Relaxed surfaces of FeMn2KO6 (Cmcm)

Miller indices refer to the conventional cell with roughly a = 8.7 Å, b = 5.0 Å, c = 12.9 Å. A slab's termination, or an adsorbate's site, needn't be the most stable one. Unless it was free, the lattice is the bulk crystal's, which may come from another functional.

A (001) slab (4 Fe, 4 K, 8 Mn and 24 O atoms), relaxed in r2SCAN+U:
40
Lattice="5.0312 0 0 0 8.6796 0 0 0 28.4234" pbc="T T F"
K 1.656 0 8.09
O 3.29 0 10.043
O 0.889 1.478 10.022
O 3.391 2.786 9.991
O 0.734 4.34 9.97
O 3.391 5.894 9.991
O 0.889 7.202 10.022
Fe 2.514 4.34 10.877
Mn 2.522 1.459 11.033
Mn 5.028 2.897 10.966
Mn 5.028 5.783 10.966
Mn 2.522 7.22 11.033
Fe 0.008 0 11.102
O 4.265 4.34 11.937
O 1.774 0 12.039
O 4.15 1.532 12.018
O 1.631 2.858 11.961
O 1.631 5.822 11.961
O 4.15 7.147 12.018
K 0.856 4.34 14.158
K 3.371 0 14.268
O 1.634 2.808 16.408
O 4.289 4.34 16.386
O 1.634 5.872 16.408
O 1.748 0 16.488
O 4.146 1.482 16.464
O 4.146 7.198 16.464
Fe 2.522 4.34 17.324
Mn 0.005 2.88 17.392
Mn 0.005 5.799 17.392
Fe 5.029 0 17.548
Mn 2.511 1.443 17.459
Mn 2.511 7.236 17.459
O 0.875 1.554 18.434
O 3.403 2.862 18.403
O 0.773 4.34 18.382
O 3.403 5.818 18.403
O 0.875 7.126 18.434
O 3.249 0 18.455
K 4.171 4.34 20.335

A (001) slab (2 Fe, 2 K, 4 Mn and 12 O atoms, net moment 0.4 μB), relaxed in r2SCAN+U with the first 7 atoms held:
20
Lattice="5.0162 0 0 2.493 4.3528 0 0 0 26.2001" pbc="T T F"
K 4.184 1.435 11.988
O 3.268 0.008 14.212
O 5.878 1.521 14.212
O 3.378 2.827 14.213
Fe 0 0 15.204
Mn 2.499 1.449 15.204
Mn 5.01 2.904 15.204
O 1.702 0.056 7.93
O 4.091 1.596 7.916
O 6.615 2.903 7.93
Fe 4.985 0.053 8.793
Mn 2.478 1.51 8.88
Mn 4.967 2.953 8.88
O 3.286 0.056 9.863
O 5.828 1.53 9.863
O 3.343 2.887 9.891
O 4.137 1.516 16.229
O 1.632 2.837 16.232
O 4.237 4.347 16.232
K 3.311 2.942 18.168

A (001) slab (8 Fe, 8 K, 16 Mn and 48 O atoms), relaxed in r2SCAN+U:
80
Lattice="8.7057 0 0 -0.0347 10.0323 0 0 0 28.4234" pbc="T T F"
K 7.256 2.523 8.012
K 2.95 8.232 8.076
O 2.821 1.575 10.012
O 5.896 1.597 10.016
O 8.676 1.723 10.016
O 1.507 4.092 10.004
O 7.168 4.075 10.024
O 4.346 4.221 10.007
O 2.818 6.625 10.024
O 5.835 6.61 10.029
O -0.012 6.739 10.013
O 1.505 9.107 10.012
O 7.147 9.125 10.007
O 4.312 9.221 10.02
Mn 1.446 2.467 10.991
Fe 4.337 2.471 10.957
Fe -0.016 4.985 10.964
Mn 2.886 4.967 10.981
Mn 5.78 4.977 11
Mn 1.419 7.475 11.03
Mn 7.231 7.482 10.984
Mn 2.87 10.002 11.028
Mn 5.776 9.983 10.999
Fe 8.665 9.987 10.968
Mn 7.249 2.47 11.082
Fe 4.332 7.479 11.074
O 4.365 0.728 11.989
O 1.508 0.826 11.99
O 7.182 0.821 12.014
O 0.006 3.235 12.01
O 2.819 3.342 11.976
O 5.851 3.33 12.015
O 4.339 5.716 12.006
O 1.501 5.832 11.99
O 7.167 5.853 11.982
O -0.021 8.251 11.992
O 2.796 8.365 12.025
O 5.856 8.36 12.004
K 5.768 1.618 14.218
K 1.389 4.178 14.211
K 5.75 6.634 14.218
K 1.37 9.195 14.226
O 4.359 0.7 16.432
O 1.52 0.816 16.447
O -0.002 3.234 16.445
O 2.816 3.349 16.412
O 5.875 3.344 16.433
O 4.349 5.744 16.448
O 1.493 5.842 16.447
O 7.166 5.837 16.423
O -0.009 8.251 16.427
O 5.836 8.346 16.422
O 7.186 0.836 16.455
O 2.803 8.358 16.461
Mn 1.438 2.459 17.407
Fe 4.351 2.463 17.364
Mn 2.89 4.985 17.409
Mn 5.795 4.967 17.439
Mn 1.43 7.483 17.446
Mn 7.233 7.486 17.355
Mn 5.764 9.992 17.437
Mn 7.251 2.466 17.453
Fe 8.684 4.971 17.469
Fe 4.322 7.487 17.48
Fe -0.032 10.001 17.474
Mn 2.871 9.982 17.455
O 2.837 1.608 18.413
O 5.855 1.594 18.408
O 0.008 1.723 18.424
O 1.525 4.09 18.425
O 7.166 4.108 18.43
O 4.331 4.205 18.417
O 2.805 6.591 18.425
O 5.88 6.612 18.421
O 8.66 6.739 18.421
O 1.491 9.107 18.433
O 7.152 9.091 18.414
O 4.33 9.237 18.43
K 2.968 3.216 20.362
K 7.241 7.537 20.425
